Relaxed structures: amorphous Co70B15Nb8Zr7

A learned potential made each cell by melting and quenching, and DFT then relaxed it at 0 K.

A cell of the glass, with its volume free (B15Co69Nb8Zr7), relaxed in r2SCAN:
99
Lattice="10.3902 0 0 0 10.3902 0 0 0 10.3902" pbc="T T T"
Co 9.394 3.047 0.105
Co 9.725 7.204 0.129
Nb 5.187 7.424 0.159
Co 4.688 9.82 0.535
B 9.453 1.13 0.848
Zr 6.902 1.278 0.905
Co 7.393 3.878 0.912
Co 2.622 8.522 0.988
Co 4.072 1.693 1.167
Zr 1.304 2.408 1.235
Co 3.429 4.018 1.225
Nb 7.697 6.335 1.22
Co 0.515 9.856 1.247
Co 5.408 5.157 1.375
Co 6.967 8.721 1.376
Co 3.324 6.418 1.838
Co 0.961 7.29 1.754
B 5.243 3.18 1.942
Co 9.735 4.884 1.943
Co 9.195 8.228 2.242
Co 2.696 0.005 2.416
B 4.847 0.184 2.361
Co 9.07 2.619 2.495
Co 1.786 4.733 2.528
Co 4.458 8.552 2.58
Co 8.928 0.199 2.662
Co 5.787 6.751 3.035
Co 5.726 1.698 3.174
Co 0.693 1.181 3.335
Nb 6.882 4.214 3.375
Co 0.667 9.22 3.467
Co 4.096 4.854 3.588
Nb 3.319 2.341 3.709
Co 8.014 6.665 3.784
B 3.867 6.844 3.808
Zr 6.766 9.494 3.838
Co 0.512 3.387 3.884
Zr 0.566 6.444 4.033
Co 2.64 8.388 4.151
Co 7.822 1.888 4.327
Co 4.274 10.298 4.34
Co 9.057 4.496 4.506
B 2.142 4.433 4.563
Co 9.099 8.527 4.621
Co 9.877 0.212 5.053
Co 2.013 0.307 5.056
B 5.821 1.138 5.099
Co 5.514 3.147 5.122
Co 4.894 7.946 5.15
B 7.567 5.533 5.445
Co 5.539 5.61 5.468
Co 3.032 6.327 5.649
Co 9.597 2.564 5.911
Co 1.746 2.698 5.886
Co 3.596 4.061 5.86
Co 9.199 6.582 6.009
Co 7.872 0.34 6.088
Co 0.753 4.886 6.078
Co 7.002 7.566 6.083
Co 3.955 1.508 6.201
Co 7.523 3.598 6.294
Co 0.998 7.748 6.339
B 0.639 1.193 6.353
Co 5.635 9.972 6.368
B 0.798 9.796 6.601
B 9.262 4.648 6.68
Nb 3.226 9.121 6.658
Co 6.27 1.833 6.968
Co 9.235 8.751 6.956
B 7.258 9.163 7.205
B 8.269 1.913 7.514
B 2.954 2.634 7.527
Co 7.466 5.504 7.513
Co 9.751 0.549 7.675
Co 4.995 6.631 7.674
Co 1.977 0.85 7.784
Nb 5.053 3.958 7.806
Co 2.298 4.54 7.806
Co 2.48 6.78 7.941
Co 10.227 6.173 8.036
Nb 0.205 3.064 8.205
Co 5.542 8.814 8.364
Co 7.362 0.235 8.547
Zr 4.664 0.961 8.785
Co 7.35 3.006 8.916
Nb 7.817 7.681 8.905
Zr 0.695 8.745 8.938
Co 3.34 8.495 9.183
B 8.824 1.444 9.356
Co 2.91 2.94 9.53
Co 6.379 5.365 9.531
Co 8.825 5.085 9.578
Co 0.43 0.97 9.729
Co 3.86 5.41 9.709
B 6.509 9.504 9.996
Co 2.506 0.207 10.248
Co 5.263 3.331 10.208
Zr 1.259 5.376 10.263
Co 8.778 9.761 10.368

A cell of the glass, with its volume free (B15Co71Nb8Zr7), relaxed in r2SCAN:
101
Lattice="10.4653 0 0 0 10.4653 0 0 0 10.4653" pbc="T T T"
Zr 3.025 6.201 0.306
Co 6.873 9.849 0.283
Co 9.263 9.017 0.353
Co 10.271 3.102 0.583
B 4.886 10.065 0.803
Co 1.639 1.436 0.865
Nb 8.413 4.852 0.908
Co 6.199 3.609 1.042
Co 7.406 7.597 0.957
Nb 1.234 9.448 0.953
Co 4.005 2.363 1.083
Co 2.056 3.807 1.058
B 0.599 5.405 1.088
Co 9.801 0.813 1.601
Co 3.485 8.444 1.583
Co 5.928 1.052 1.78
Co 5.411 6.645 1.785
Co 9.567 6.867 1.79
Co 3.433 0.245 2.122
Co 4.276 4.533 2.126
Co 1.413 7.144 2.229
B 0.491 2.399 2.362
Co 5.629 9.016 2.354
Nb 7.941 9.85 2.542
Co 0.086 4.375 2.799
Co 2.25 5.199 2.895
Co 10.154 8.938 2.917
Co 1.045 0.534 3.126
Zr 8.33 2.69 3.062
Co 6.455 4.968 3.135
Co 5.522 2.836 3.231
B 8.77 5.28 3.22
Co 7.704 7.057 3.332
B 4.692 1.026 3.403
Nb 2.717 2.559 3.373
Co 2.092 8.942 3.513
Zr 3.912 6.93 3.819
Co 9.457 0.495 4.245
Co 6.605 0.803 4.216
Co 4.284 9.676 4.281
Nb 0.122 6.832 4.358
Co 0.463 2.434 4.547
Co 6.401 8.493 4.535
Co 4.277 4.294 4.667
B 7.716 5.217 4.685
B 0.489 9.332 4.813
Co 9.489 4.422 4.985
Co 2.223 0.305 5.057
Co 1.632 4.704 5.059
Co 8.82 8.887 5.09
Co 4.493 1.725 5.243
Co 6.719 3.303 5.289
Co 6.009 5.91 5.474
Co 8.455 6.705 5.915
Co 9.006 2.372 6.004
Co 2.376 8.45 5.971
Co 7.912 0.403 6.144
Co 5.702 10.134 6.133
B 0.428 3.547 6.223
B 1.584 6.442 6.21
Co 4.68 7.926 6.191
B 6.124 1.624 6.324
Co 3.494 5.889 6.284
B 3.756 10.269 6.253
Nb 2.442 2.368 6.417
Co 0.142 7.981 6.643
Nb 0.158 0.359 6.674
Co 6.963 8.3 6.789
Co 7.873 4.638 6.901
Co 10.374 5.474 6.871
Zr 4.98 3.848 7.374
Co 1.988 4.531 7.584
Co 4.576 1.135 7.739
Co 7.241 2.387 7.73
Co 8.882 9.216 7.677
Co 2.404 10.408 7.699
Co 6.398 6.293 7.757
B 8.739 0.923 8.139
Co 4.592 9.168 8.086
Co 1.574 6.874 8.233
Co 6.78 0.087 8.28
Zr 9.815 3.222 8.414
Co 4.184 6.698 8.387
Zr 9.051 6.596 8.809
Co 0.481 9.011 8.805
Co 7.074 8.257 9.101
Nb 2.562 2.551 9.228
Co 7.024 4.214 9.167
Co 2.694 8.568 9.39
B 8.458 10.101 9.398
B 1.582 0.283 9.45
Co 0.835 4.912 9.601
B 5.327 10.388 9.571
Co 10.202 0.818 9.674
Co 5.383 2.063 9.665
Co 4.467 4.251 10.008
Co 6.067 6.087 10.035
Co 3.475 0.323 10.062
Co 5.013 8.25 10.281
Zr 7.878 1.8 10.45
Co 0.546 7.192 10.394

A cell of the glass, with its volume free (B15Co69Nb8Zr7), relaxed in r2SCAN:
99
Lattice="10.3885 0 0 0 10.3885 0 0 0 10.3885" pbc="T T T"
B 9.514 4.994 0.328
Co 5.203 10.159 0.342
Co 3.723 5.797 0.374
Co 9.217 1.76 0.483
Co 7.917 6.428 0.712
Co 6.046 4.614 0.816
Co 3.143 9.301 0.902
Co 5.017 2.594 0.976
Co 0.264 3.471 0.978
Co 2.783 3.502 1.18
Co 10.286 6.701 1.153
B 7.072 9.351 1.17
Nb 5.566 7.425 1.291
Zr 1.318 1.021 1.439
Co 8.167 3.876 1.476
Co 0.757 8.812 1.563
Co 8.949 10.35 1.787
Co 3.946 0.903 2.045
Nb 6.836 1.187 2.062
Nb 1.703 5.438 2.26
Co 3.17 7.427 2.371
Co 4.482 5.207 2.523
B 1.291 3.126 2.72
Co 5.471 9.412 2.806
Co 9.325 5.305 2.916
Co 6.92 5.565 2.93
Zr 8.436 8.104 2.909
Co 2.541 9.576 3.128
Co 6.182 3.377 3.218
Zr 9.364 2.45 3.536
Nb 3.534 3.066 3.516
Co 10.37 10.037 3.507
Co 1.04 7.751 3.657
Co 5.177 7.155 3.759
B 3.331 0.721 4.06
Co 5.312 1.049 4.08
Co 1.513 1.563 4.094
Co 7.903 0.137 4.348
Co 2.906 5.886 4.441
B 3.076 7.974 4.39
Co 1.107 4.049 4.475
B 7.032 1.943 4.563
Co 0.054 6.073 4.775
Co 5.099 4.932 5.013
Co 6.466 8.852 4.995
B 5.352 2.784 5.132
Co 4.15 9.559 5.06
B 9.75 0.263 5.362
Zr 7.521 6.509 5.413
Co 9.722 8.476 5.415
Co 7.172 3.79 5.453
Nb 1.646 9.784 5.488
Co 3.53 1.66 5.825
Co 3.018 4.032 5.888
Co 9.411 4.16 5.948
Co 4.52 7.251 5.884
Co 1.821 7.199 6.042
Co 8.523 1.707 6.201
Nb 0.71 2.187 6.299
Co 5.933 1.098 6.384
B 5.305 9.321 6.567
Co 9.723 6.575 6.895
Co 1.092 4.933 6.958
Co 4.941 3.349 7.084
Zr 7.891 9.426 7.147
Co 6.284 5.32 7.29
B 8.326 5.062 7.397
Co 0.02 10.363 7.387
Co 3.25 8.59 7.463
Co 5.816 7.734 7.63
Co 2.486 0.416 7.711
Co 7.439 3.163 7.707
B 4.04 1.638 7.781
Zr 3.54 5.757 7.819
Co 0.688 8.199 7.797
Co 2.45 2.985 8.018
B 7.043 1.173 8.063
Co 5.111 10.162 8.33
Co 7.906 6.933 8.372
Co 8.942 1.314 8.55
Nb 9.985 3.673 8.678
B 5.959 4.022 8.953
Co 5.514 2 9.056
Co 0.751 1.502 9.17
Co 10.011 6.301 9.194
B 3.412 9.728 9.333
Co 7.836 4.851 9.409
Co 5.738 6.09 9.459
Co 4.369 7.987 9.499
Co 1.436 9.787 9.532
Co 4.025 3.834 9.568
Co 6.737 8.436 9.672
Co 1.583 4.944 9.828
Co 7.299 0.283 9.894
Co 3.291 1.324 9.896
B 1.852 2.921 9.954
Nb 1.906 7.437 10.013
Zr 9.359 8.938 10.01
Co 7.345 2.69 10.116

A cell of the glass, with its volume free (B15Co71Nb8Zr7), relaxed in r2SCAN:
101
Lattice="10.4562 0 0 0 10.4562 0 0 0 10.4562" pbc="T T T"
Co 7.24 1.922 0.098
Nb 4.151 6.997 0.18
Co 8.426 5.478 0.281
Co 5.404 3.197 0.41
Co 2.609 0.247 0.55
Co 6.051 8.517 0.876
Co 8.013 10.183 0.888
Co 1.667 4.309 1.111
Nb 0.053 6.338 1.28
Zr 5.21 0.529 1.392
Co 9.018 1.981 1.534
Co 7.38 3.914 1.587
Co 6.661 6.277 1.648
Zr 0.151 9.793 1.595
Co 0.957 1.927 1.742
Co 8.458 7.881 1.659
Co 3.643 8.921 1.808
Co 2.232 7.03 2.005
Co 3.223 2.359 2.106
Co 9.98 3.875 2.226
Zr 3.986 4.825 2.183
B 7.059 9.482 2.491
Co 5.591 2.826 2.752
Co 4.903 7.096 2.786
Co 2.556 0.189 2.918
Co 7.429 1.116 2.862
B 5.47 8.961 2.862
B 1.564 3.548 2.964
Co 8.68 5.653 3.038
Co 0.014 7.787 3.343
B 1.997 8.611 3.303
Co 9.923 1.451 3.585
Co 1.071 5.439 3.599
Co 8.744 9.703 3.703
Co 7.74 3.292 3.798
Co 6.39 5.248 3.895
Co 3.022 6.679 4.117
Co 4.247 1.452 4.199
Nb 7.381 7.62 4.151
Co 3.948 9.026 4.174
Co 1.812 1.93 4.257
Co 0.68 9.942 4.351
Co 6.149 10.158 4.354
B 6.365 1.794 4.494
Co 3.154 3.835 4.471
B 9.876 6.327 4.565
B 4.541 5.32 4.688
Nb 9.885 3.798 4.769
Co 8.223 1.264 5.246
Co 5.356 3.429 5.164
Co 5.186 7.101 5.209
Co 1.53 7.93 5.347
Co 9.459 8.046 5.641
Co 8.355 5.633 5.688
B 9.531 10.158 5.651
Co 0.226 1.538 5.869
B 3.501 8.045 5.873
Nb 2.977 10.45 5.911
Co 1.476 3.698 6.061
Co 2.927 5.727 6.221
Co 7.543 9.686 6.222
Co 5.714 1.172 6.348
Co 7.598 3.344 6.266
Co 0.429 6 6.312
Co 5.147 9.171 6.682
Co 0.767 9.83 6.824
Zr 5.828 5.279 6.932
Co 7.194 7.554 6.934
B 7.481 1.467 7.116
B 4.426 7.263 7.086
Zr 3.56 2.772 7.237
Co 9.841 4.064 7.284
B 8.988 6.654 7.292
Co 9.207 0.494 7.576
B 4.472 0.33 7.785
Co 9.355 8.664 7.892
Zr 2.128 7.845 7.975
Co 0.557 2.114 8.052
Co 1.606 4.656 8.2
Co 2.593 0.422 8.347
Co 6.162 2.878 8.27
Co 7.973 5.061 8.299
Co 3.807 5.776 8.403
Co 8.475 2.549 8.467
Co 10.219 6.077 8.746
Co 5.446 7.674 8.725
Zr 6.766 10.29 8.825
Co 0.629 10.112 9.174
Co 4.521 1.525 9.467
Nb 7.769 7.484 9.555
Co 4.225 9.476 9.635
B 7.434 3.801 9.821
B 9.116 9.552 9.779
Co 3.66 4.144 9.873
Co 5.99 5.286 9.932
Co 9.573 1.136 9.986
Nb 2.061 2.328 9.967
Nb 10.001 3.788 10.009
Co 1.859 6.093 10.035
Co 10.367 7.983 9.973
Co 2.064 8.549 10.452
